Relaxed crystal structures

ScHCl (R-3m), relaxed in r2SCAN+rVV10:
{"group": "R-3m", "cell": {"a": 3.474, "c": 26.403}, "sites": [["Sc", "6c", 0, 0, 0.2141], ["Cl", "6c", 0, 0, 0.3915], ["H", "6c", 0, 0, 0.1384]]}

Na6HCl3 (P4mm), relaxed in r2SCAN+rVV10:
{"group": "P4mm", "cell": {"a": 3.897, "c": 15.485}, "sites": [["Na", "1a", 0, 0, 0], ["Cl", "1b", 0.5, 0.5, -0.0047], ["Na", "1b", 0.5, 0.5, 0.1782], ["Cl", "1a", 0, 0, 0.1775], ["Na", "1a", 0, 0, 0.3657], ["Cl", "1b", 0.5, 0.5, 0.3544], ["Na", "1b", 0.5, 0.5, 0.5278], ["H", "1a", 0, 0, 0.5196], ["Na", "1a", 0, 0, 0.6716], ["Na", "1b", 0.5, 0.5, 0.8126]]}

K4HCl2 (R-3m), relaxed in r2SCAN+rVV10:
{"group": "R-3m", "cell": {"a": 4.298, "c": 43.991}, "sites": [["H", "3a", 0, 0, 0], ["K", "6c", 0, 0, 0.3684], ["Cl", "6c", 0, 0, 0.256], ["K", "6c", 0, 0, 0.1204]]}

Rb4HCl2 (R-3m), relaxed in r2SCAN+rVV10:
{"group": "R-3m", "cell": {"a": 4.541, "c": 46.403}, "sites": [["H", "3a", 0, 0, 0], ["Rb", "6c", 0, 0, 0.3682], ["Cl", "6c", 0, 0, 0.2565], ["Rb", "6c", 0, 0, 0.1195]]}

K6HCl3 (P3m1), relaxed in r2SCAN+rVV10:
{"group": "P3m1", "cell": {"a": 4.364, "c": 22.134}, "sites": [["K", "1a", 0, 0, 0], ["Cl", "1b", "1/3", "2/3", 0.0847], ["K", "1c", "2/3", "1/3", 0.1672], ["H", "1a", 0, 0, 0.2361], ["K", "1b", "1/3", "2/3", 0.3049], ["Cl", "1c", "2/3", "1/3", 0.3871], ["K", "1a", 0, 0, 0.4693], ["Cl", "1b", "1/3", "2/3", 0.5517], ["K", "1c", "2/3", "1/3", 0.6365], ["K", "1b", "1/3", "2/3", 0.8182]]}

Rb6HCl3 (P3m1), relaxed in r2SCAN+rVV10:
{"group": "P3m1", "cell": {"a": 4.605, "c": 23.536}, "sites": [["Rb", "1a", 0, 0, 0], ["Cl", "1b", "1/3", "2/3", 0.0829], ["Rb", "1c", "2/3", "1/3", 0.1643], ["H", "1a", 0, 0, 0.232], ["Rb", "1b", "1/3", "2/3", 0.2998], ["Cl", "1c", "2/3", "1/3", 0.3807], ["Rb", "1a", 0, 0, 0.4618], ["Cl", "1b", "1/3", "2/3", 0.5432], ["Rb", "1c", "2/3", "1/3", 0.6261], ["Rb", "1b", "1/3", "2/3", 0.8129]]}

K6HCl3 (R3m), relaxed in r2SCAN+rVV10:
{"group": "R3m", "cell": {"a": 4.351, "c": 66.853}, "sites": [["K", "3a", 0, 0, 0], ["H", "3a", 0, 0, 0.3575], ["K", "3a", 0, 0, 0.7138], ["Cl", "3a", 0, 0, 0.0746], ["K", "3a", 0, 0, 0.4351], ["Cl", "3a", 0, 0, 0.7958], ["K", "3a", 0, 0, 0.1564], ["Cl", "3a", 0, 0, 0.5172], ["K", "3a", 0, 0, 0.8786], ["K", "3a", 0, 0, 0.606]]}
